Relaxed surfaces of BaMgO2 (P3121)

Miller indices refer to the conventional cell with roughly a = 6.0 Å, c = 6.8 Å. A slab's termination, or an adsorbate's site, needn't be the most stable one. Unless it was free, the lattice is the bulk crystal's, which may come from another functional.

A (10-10) slab (12 Ba, 12 Mg and 24 O atoms), relaxed in r2SCAN:
48
Lattice="6.7534 0 0 0 11.8021 0 0 0 26.0209" pbc="T T F"
Ba 1.228 10.367 7.989
O 3.438 0.024 8.601
Mg 4.171 10.061 8.555
O 2.863 8.682 8.753
O 5.875 9.613 9.105
O 5.26 3.836 9.607
Ba 5.622 1.388 9.657
Ba 5.714 6.888 9.78
Mg 2.384 1.037 10.061
Mg 2.213 7.355 10.105
O 1.282 5.667 10.172
O 1.223 11.344 10.29
O 1.102 2.479 10.723
Mg 0.085 4.185 10.681
Mg 6.678 10.058 10.857
Ba 3.351 4.075 11.174
O 0.874 8.419 11.169
O 3.725 7.249 11.438
O 3.698 1.377 11.471
Ba 3.138 9.84 11.575
O 5.865 5.115 12.234
O 5.785 11.054 12.238
Mg 4.502 0.534 13.01
Ba 1.126 1.078 13.01
Mg 4.502 6.339 13.01
Ba 1.126 6.59 13.01
O 3.139 5.115 13.787
O 3.219 11.054 13.783
Ba 5.867 9.84 14.446
O 5.306 1.377 14.55
O 5.28 7.249 14.583
Ba 5.654 4.075 14.847
O 1.378 8.419 14.852
Mg 2.326 10.058 15.164
O 1.149 2.479 15.297
Mg 2.166 4.185 15.34
O 1.028 11.344 15.731
O 0.969 5.667 15.849
Mg 0.038 7.355 15.916
Mg 6.621 1.037 15.959
Ba 3.291 6.888 16.24
Ba 3.383 1.388 16.364
O 3.744 3.836 16.414
O 3.13 9.613 16.916
O 6.142 8.682 17.267
O 5.566 0.024 17.42
Mg 4.834 10.061 17.466
Ba 1.023 10.367 18.032

A (10-10) slab (6 Ba, 6 Mg and 12 O atoms), relaxed in r2SCAN with the first 11 atoms held:
24
Lattice="5.901 0 0 0 6.7534 0 0 0 25.6147" pbc="T T F"
Ba 4.988 1.126 10.84
Mg 5.457 4.502 10.84
O 0.807 3.106 11.508
O 4.601 5.358 12.362
Ba 1.932 5.628 12.604
O 3.444 1.396 13.03
Mg 1.697 2.251 13.01
Mg 4.648 0 13.779
O 0.493 0.855 13.759
Ba 4.882 3.377 14.185
O 1.651 3.647 14.427
O 0.579 1.647 8.114
Mg 4.716 2.175 8.138
Mg 1.654 0.285 8.809
O 3.376 1.019 8.805
Ba 1.964 3.504 9.18
O 4.511 3.608 9.402
O 0.923 5.849 10.135
O 3.781 5.965 15.334
Mg 2.423 4.568 15.938
Ba 2.116 1.146 15.961
O 3.781 3.25 16.596
O 1.318 5.674 17.081
Ba 4.933 5.248 17.556

A (01-11) slab (18 Ba, 18 Mg and 36 O atoms), relaxed in r2SCAN with the first 26 atoms held:
72
Lattice="8.9683 0 0 3.8828 11.1451 0 0 0 28.0255" pbc="T T F"
O 3.563 4.153 11.975
O 5.505 9.726 11.975
Mg 7.227 1.934 12.365
Mg 9.169 7.506 12.365
Ba 9.638 3.97 12.622
Ba 11.579 9.543 12.622
O 9.101 1.33 12.652
O 11.043 6.903 12.652
O 6.02 0.505 12.897
O 7.961 6.077 12.897
Mg 3.304 5.568 13.35
Mg 5.246 11.14 13.35
O 6.999 3.288 13.804
O 8.94 8.861 13.804
O 3.156 0.277 14.048
O 5.098 5.849 14.048
Ba 4.376 2.679 14.078
Ba 6.317 8.251 14.078
Mg 6.941 5.158 14.336
Mg 8.882 10.731 14.336
O 2.223 4.62 14.726
O 4.164 10.193 14.726
Ba 7.943 1.324 15.388
Ba 9.884 6.897 15.388
O 5.505 0.353 16.05
O 7.446 5.925 16.05
O 10.308 7.873 8.117
Ba 7.96 7.816 8.42
Mg 3.515 0.087 8.53
O 7.207 5.193 8.491
Mg 5.39 5.722 8.514
Ba 5.726 2.317 8.646
O 9.258 10.953 8.604
O 4.251 4.318 8.942
O 6.217 9.897 8.97
Mg 10.447 9.495 9.17
Mg 8.376 4.129 9.494
O 3.225 1.578 9.685
O 5.099 7.077 9.801
Ba 2.415 6.574 9.86
Ba 0.614 0.859 10.102
O 10.143 4.052 10.056
O 12.149 9.799 10.079
Mg 3.027 3.454 10.168
Mg 4.998 8.97 10.154
O 7.362 2.84 10.57
O 9.242 8.513 10.685
Ba 5.885 5.2 11.437
Ba 7.966 10.604 11.389
Mg 4.04 9.283 16.448
Mg 2.153 3.766 16.5
Ba 4.599 5.794 16.687
O 5.934 8.715 16.723
Ba 2.74 0.093 16.756
O 4.053 3.147 16.827
O 2.944 7.752 16.873
Mg 5.35 1.759 17.433
O 1.203 2.248 17.383
Mg 7.2 7.43 17.41
O 9.042 7.709 17.869
O 7.168 2.246 17.953
O 1.879 5.048 17.985
O 3.775 10.581 17.955
Mg 8.77 1.285 18.227
Ba 8.063 4.706 18.258
Mg 10.813 6.971 18.383
Ba 10.077 9.922 18.55
O 6.129 6.367 18.7
O 4.2 0.912 18.79
Ba 3.108 3.021 19.257
Ba 4.741 8.455 19.469
O 11.452 8.084 19.818

A (01-12) slab (12 Ba, 12 Mg and 24 O atoms), relaxed in r2SCAN:
48
Lattice="5.901 0 0 0 12.2505 0 0 0 26.8203" pbc="T T F"
O 3.28 2.552 8.268
O 0.769 10.814 8.558
Ba 1.946 4.479 8.844
Ba 1.951 0.692 9.122
Mg 4.956 10.433 9.135
Ba 2.009 8.882 9.3
O 4.407 5.13 9.366
O 4.651 8.553 9.379
Mg 4.567 3.157 9.54
Mg 5.234 6.778 9.508
O 0.47 2.747 10.216
O 3.708 11.204 10.35
O 0.944 6.628 10.551
O 3.507 2.973 11.285
Mg 1.702 2.485 11.758
O 1.69 9.272 11.869
Mg 2.489 11.052 11.92
O 1.631 0.524 12.08
Ba 4.87 0.89 12.059
Ba 5.044 4.856 12.065
Ba 4.934 8.989 12.123
Mg 1.755 7.314 12.205
O 3.469 6.914 13.058
O 0.808 3.167 13.365
O 3.759 10.865 13.455
O 0.519 7.119 13.763
Mg 4.705 6.718 14.615
O 4.581 1.258 14.74
Ba 1.983 5.043 14.698
Ba 1.92 0.892 14.761
Ba 2.094 9.176 14.755
Mg 5.44 2.98 14.901
O 4.64 4.76 14.951
Mg 4.653 11.548 15.062
O 0.556 11.06 15.536
O 3.895 7.404 16.269
O 0.757 2.828 16.47
O 3.42 11.285 16.604
Mg 2.284 7.255 17.312
Mg 1.617 10.875 17.281
O 1.7 5.479 17.441
Ba 4.959 5.15 17.52
O 1.456 8.902 17.454
Ba 4.902 1.09 17.699
Mg 2.006 3.6 17.685
Ba 4.897 9.553 17.977
O 3.719 3.218 18.263
O 0.329 11.48 18.553

A (11-22) slab (15 Ba, 15 Mg and 30 O atoms), relaxed in r2SCAN with the first 23 atoms held:
60
Lattice="8.9683 0 0 0 10.2209 0 0 0 26.7782" pbc="T T F"
Mg 7.073 5.11 11.329
O 5.199 5.779 11.352
Mg 3.969 7.281 11.46
Ba 8.299 1.765 11.637
O 1.768 2.92 11.857
O 2.176 7.301 12.213
Mg 0.332 8.05 12.201
O 5.051 8.698 12.344
Ba 4.662 3.346 12.377
O 7.301 4.442 13.189
Ba 0.956 5.11 13.198
O 6.339 1.523 13.469
Mg 5.131 0 13.551
O 3.257 0.668 13.574
Mg 2.027 2.171 13.682
Ba 6.357 6.875 13.859
O 8.795 8.03 14.079
O 0.234 2.191 14.435
Mg 7.359 2.94 14.423
O 3.109 3.588 14.565
Ba 2.721 8.456 14.599
Ba 7.983 0 15.42
O 5.36 9.553 15.411
Ba 8.866 3.415 8.036
O 8.542 8.501 8.368
O 1.928 4.532 8.861
Ba 4.411 5.292 8.957
O 1.007 1.625 9.14
Mg 8.861 10.218 9.156
Ba 1.175 7.036 9.388
O 7.044 0.731 9.492
Mg 5.915 2.199 9.474
O 3.809 7.678 9.551
O 6.987 3.788 9.813
Ba 6.533 8.413 9.949
O 4.13 2.482 9.961
Mg 2.238 2.93 9.958
Ba 2.901 10.192 10.922
O 0.414 9.638 11.057
O 8.255 6.648 11.261
O 4.347 6.625 15.569
Mg 3.157 5.135 15.77
O 1.295 5.805 15.812
Mg 0.046 7.301 15.945
Ba 4.431 1.746 15.953
O 6.85 2.976 16.305
O 7.183 7.15 16.481
Mg 5.418 8.014 16.642
Ba 0.786 3.328 16.737
O 1.186 8.766 16.844
O 3.251 4.495 17.685
Mg 1.234 0.2 17.818
O 8.544 1.105 17.827
O 2.568 1.556 17.817
Ba 5.9 5.296 17.81
Mg 6.944 2.054 18.035
Ba 2.473 6.935 18.318
O 4.672 7.495 18.351
Mg 3.64 2.887 18.672
O 5.48 2.775 18.928

A (11-21) slab (24 Ba, 24 Mg and 48 O atoms), relaxed in r2SCAN with the first 36 atoms held:
96
Lattice="8.9683 0 0 2.6801 16.7983 0 0 0 26.615" pbc="T T F"
O 1.582 3.269 11.594
O 7.406 11.668 11.594
O 6.954 6.803 11.721
Ba 4.06 7.475 11.743
O 3.81 15.202 11.721
Ba 9.884 15.874 11.743
O 4.565 0.387 12.119
O 1.421 8.786 12.119
O 7.469 3.706 12.336
O 4.605 4.878 12.279
O 4.325 12.105 12.336
O 10.429 13.278 12.279
Ba 1.942 0.801 12.644
Ba 7.766 9.2 12.644
Mg 2.812 4.269 12.721
Mg 8.636 12.668 12.721
Mg 6.448 5.325 12.88
Mg 3.304 13.724 12.88
O 1.73 5.832 13.307
O 7.554 14.231 13.307
Ba 5.509 2.399 13.643
Ba 2.365 10.798 13.643
Mg 1.649 7.717 13.781
Mg 7.474 16.116 13.781
O 3.523 8.142 14.297
O 9.347 16.541 14.297
O 3.071 3.276 14.425
Ba 9.146 3.949 14.447
O 8.895 11.675 14.425
Ba 6.001 12.348 14.447
O 6.506 5.26 14.823
O 3.362 13.659 14.823
O 3.586 0.179 15.039
O 0.722 1.352 14.982
O 9.41 8.578 15.039
O 6.547 9.751 14.982
Ba 4.427 10.051 8.376
Mg 3.7 6.762 8.541
Ba 7.293 1.245 8.598
Mg 9.421 14.842 8.616
O 9.291 13.017 8.745
O 5.491 6.832 8.801
O 11.154 15.592 8.815
Ba 8.036 11.073 9.088
Ba 2.211 2.645 9.183
O 4.865 2.333 9.287
O 8.403 3.531 9.349
O 2.284 10.312 9.275
O 5.298 12.069 9.343
O 8.29 16.043 9.528
O 2.323 7.075 9.664
O 2.529 0.332 9.807
O 8.472 8.542 9.767
Ba 6.03 4.412 9.948
Ba 2.604 12.794 9.891
Mg 6.707 7.855 9.999
Mg 3.499 16.278 10.045
Mg 10.352 8.836 10.129
Mg 4.429 0.628 10.172
O 5.542 9.334 10.597
O 8.66 0.939 10.793
Ba 6.29 14.352 10.82
Ba 9.34 5.943 10.952
Mg 8.683 2.812 11.148
Mg 5.529 11.227 11.121
Ba 9.8 14.017 15.239
Ba 3.9 5.574 15.36
Mg 7.868 0.766 15.48
Mg 4.698 9.166 15.457
Mg 2.55 1.76 15.557
Mg 8.323 10.32 15.623
O 6.764 2.319 16.033
O 3.765 10.792 16.081
Ba 7.276 7.297 16.324
Mg 3.628 12.672 16.546
Ba 4.344 15.628 16.531
Mg 6.806 4.203 16.564
O 8.775 4.471 17.035
O 5.532 13.131 17.052
Ba 5.075 0.573 17.16
Ba 1.906 8.823 17.238
O 4.889 8.299 17.287
O 7.925 11.338 17.277
O 10.833 16.742 17.309
O 2.551 1.361 17.471
Mg 7.407 13.19 17.501
O 5.604 5.28 17.552
O 2.459 13.764 17.567
O 8.377 14.818 17.63
O 2.631 6.303 17.673
Mg 9.76 5.891 17.884
Ba 9.294 2.129 18.015
Ba 5.734 10.561 18.022
Mg 10.226 15.082 18.045
Mg 4.446 6.605 18.11
O 8.936 7.574 18.076

A (02-21) slab (30 Ba, 30 Mg and 60 O atoms), relaxed in r2SCAN with the first 34 atoms held:
120
Lattice="11.8021 0 0 -2.9505 14.4413 0 0 0 27.7494" pbc="T T F"
O 3.444 1.833 11.921
O 9.345 1.833 11.921
Mg 1.697 1.04 12.243
Mg 7.598 1.04 12.243
Mg -0.444 6.019 12.68
Mg 5.457 6.019 12.68
Mg 1.697 10.999 13.117
Mg 7.598 10.999 13.117
O 3.444 10.206 13.438
O 9.345 10.206 13.438
O 0.807 4.95 13.799
O 6.708 4.95 13.799
O -1.3 7.358 13.801
O 4.601 7.358 13.801
Ba -1.019 12.467 13.818
Ba 4.882 12.467 13.818
Ba 4.988 2.861 13.875
Ba 10.889 2.861 13.875
Ba 1.932 7.697 13.932
Ba 7.833 7.697 13.932
O 1.651 12.806 13.948
O 7.552 12.806 13.948
O 0.807 0.772 13.951
O 6.708 0.772 13.951
O 0.493 9.958 14.311
O 6.394 9.958 14.311
Mg -1.253 9.165 14.633
Mg 4.648 9.165 14.633
Mg 2.507 14.144 15.07
Mg 8.408 14.144 15.07
Mg 1.697 4.682 15.507
Mg 7.598 4.682 15.507
O 3.444 3.889 15.828
O 9.345 3.889 15.828
Mg 2.328 4.239 8.299
Mg 4.68 9.192 8.659
Mg -1.15 9.289 8.663
O 6.453 8.636 8.838
O 0.65 8.849 8.816
Ba 10.277 5.513 8.944
O 1.281 5.558 8.934
O 9.866 2.956 9.024
O 3.579 3.092 8.983
Ba 1.846 11.045 9.001
Ba 7.71 10.965 9.021
Ba 8.284 1.152 9.065
Ba 2.11 0.834 9.179
Ba 5.226 5.905 9.231
O -1.558 11.059 9.225
O 7.679 5.623 9.256
O 4.378 10.959 9.291
O 0.711 13.425 9.291
O 6.658 13.405 9.266
O 3.554 7.891 9.47
O 9.511 8.107 9.595
Mg 1.639 7.398 9.658
Mg 7.703 7.5 9.831
Mg -0.562 12.303 10.324
Mg 5.336 12.353 10.28
Mg 4.636 2.851 10.691
Mg 10.65 2.842 10.756
O 0.6 2.11 11.043
O 6.398 2.054 10.98
Ba 7.854 4.317 11.439
O 0.766 11.277 11.419
O 6.668 11.276 11.412
O -1.365 13.703 11.395
Ba 1.907 4.433 11.497
O 4.635 4.673 11.497
O 6.666 7.122 11.539
O 4.569 13.662 11.474
Ba 1.951 14.011 11.535
Ba 7.78 13.981 11.539
O 10.531 4.658 11.558
O 0.913 7.064 11.562
Ba -0.818 9.104 11.569
Ba 5.008 9.164 11.569
O 10.532 1.066 16.188
Ba 1.907 1.288 16.247
Ba -1.072 6.166 16.193
Ba 4.905 6.171 16.232
Ba 2.039 11.039 16.177
Ba 8.044 11.023 16.185
O 3.722 13.046 16.204
O -2.043 13.097 16.189
O 4.636 1.049 16.252
Ba 7.859 1.404 16.306
O 7.506 6.498 16.258
O 3.712 8.927 16.329
O 9.623 8.851 16.34
O 1.599 6.471 16.366
O 0.602 3.618 16.712
O 6.399 3.666 16.772
Mg 10.653 2.879 16.997
Mg 4.637 2.872 17.054
Mg 2.392 7.899 17.422
Mg 8.282 7.77 17.476
Mg 4.745 12.664 17.916
Mg -1.312 12.773 18.088
O 6.535 12.006 18.162
O 0.609 12.313 18.27
O 1.398 9.232 18.438
O 7.685 0.097 18.489
O 9.613 6.684 18.463
O 3.652 6.812 18.482
O 7.319 9.083 18.539
Ba 2.278 14.282 18.531
Ba 2.137 4.912 18.562
O 9.871 2.739 18.728
Ba 8.278 4.536 18.697
Ba 4.787 9.248 18.715
O 1.277 0.175 18.809
Ba 10.284 0.194 18.796
O 3.585 2.642 18.767
Ba -1.13 9.088 18.754
O -2.296 11.32 18.931
O 3.489 11.536 18.912
Mg 7.714 10.86 19.092
Mg 1.709 10.992 19.084
Mg 2.315 1.504 19.438

A (10-12) slab (24 Ba, 24 Mg and 48 O atoms), relaxed in r2SCAN:
96
Lattice="11.8021 0 0 0 12.2505 0 0 0 27.0691" pbc="T T F"
Ba 1.905 0.594 8.403
Mg 4.578 7.298 8.404
O 2.74 7.87 8.573
O 6.276 8.165 8.696
Mg 1.978 9.596 8.754
Ba 5.22 3.252 8.942
Ba 10.652 3.399 8.869
Mg 7.324 9.784 8.871
O 0.424 10.76 9.143
O 1.364 2.978 9.273
O 7.575 3.546 9.326
O 4.733 5.651 9.348
O 3.224 10.849 9.356
O 10.891 5.867 9.499
O 9.118 10.015 9.479
Ba 7.729 6.062 9.732
Ba 1.781 5.716 9.8
O 6.333 11.107 9.768
Mg 10.435 11.496 9.816
O 9.868 1.142 9.942
O 3.832 1.348 9.953
Mg 4.647 11.852 10.152
Ba 10.833 8.484 10.476
Mg 8.437 2.393 10.641
Mg 2.503 2.556 10.815
Ba 4.832 8.898 10.951
Mg 10.592 5.479 11.392
Mg 4.629 5.598 11.368
O 9.754 3.732 11.456
O 3.714 3.891 11.568
Ba 1.797 11.298 11.684
Ba 7.921 11.343 11.692
O 10.613 11.195 11.828
O 6.398 6.119 11.994
O 9.316 6.909 12.021
O 3.45 6.989 12.12
O 4.423 11.339 12.136
O 7.565 1.707 12.249
O 0.504 5.911 12.212
O 1.731 1.649 12.348
Ba 10.831 1.569 12.527
O 0.778 9.041 12.642
Ba 4.852 1.678 12.741
Mg 7.59 7.479 12.792
O 6.641 9.213 12.819
Mg 1.7 7.354 12.853
Ba 7.94 4.349 13.365
Mg 11.313 10.332 13.417
Ba 2.039 4.338 13.704
Mg 5.412 10.605 13.653
Mg 7.601 1.333 14.216
Mg 1.689 1.208 14.277
Ba 10.754 7.009 14.328
O 0.74 11.725 14.25
O 6.679 11.897 14.427
Ba 4.93 7.118 14.542
O 7.632 7.038 14.721
O 1.664 6.98 14.82
O 9.351 1.698 14.949
O 6.405 2.776 14.858
O 10.324 9.599 14.933
O 3.415 1.778 15.048
O 0.497 2.568 15.075
O 4.711 9.743 15.241
Ba 2.02 9.595 15.378
Ba 7.699 9.639 15.385
O 9.615 4.796 15.501
O 3.853 4.955 15.613
Mg 10.53 3.089 15.701
Mg 4.691 3.209 15.677
Ba 10.733 12.039 16.118
Mg 8.404 6.131 16.254
Mg 2.536 6.294 16.428
Ba 4.932 0.203 16.593
Mg 10.548 9.086 16.917
O 9.733 7.339 17.116
O 3.967 7.545 17.127
Ba 1.827 2.625 17.337
Ba 7.682 2.971 17.27
Mg 4.534 9.441 17.253
O 0.432 9.83 17.301
O 4.99 2.82 17.57
O 3.217 10.923 17.59
O 10.634 3.036 17.721
O 1.674 5.141 17.743
O 9.125 10.089 17.713
O 7.265 5.709 17.796
O 6.325 10.178 17.926
Ba 11.121 5.435 18.128
Ba 4.751 5.288 18.2
Mg 1.423 11.154 18.199
Mg 7.879 11.341 18.315
O 0.374 0.522 18.373
O 8.641 0.817 18.496
Mg 10.479 1.389 18.665
Ba 7.806 8.093 18.666
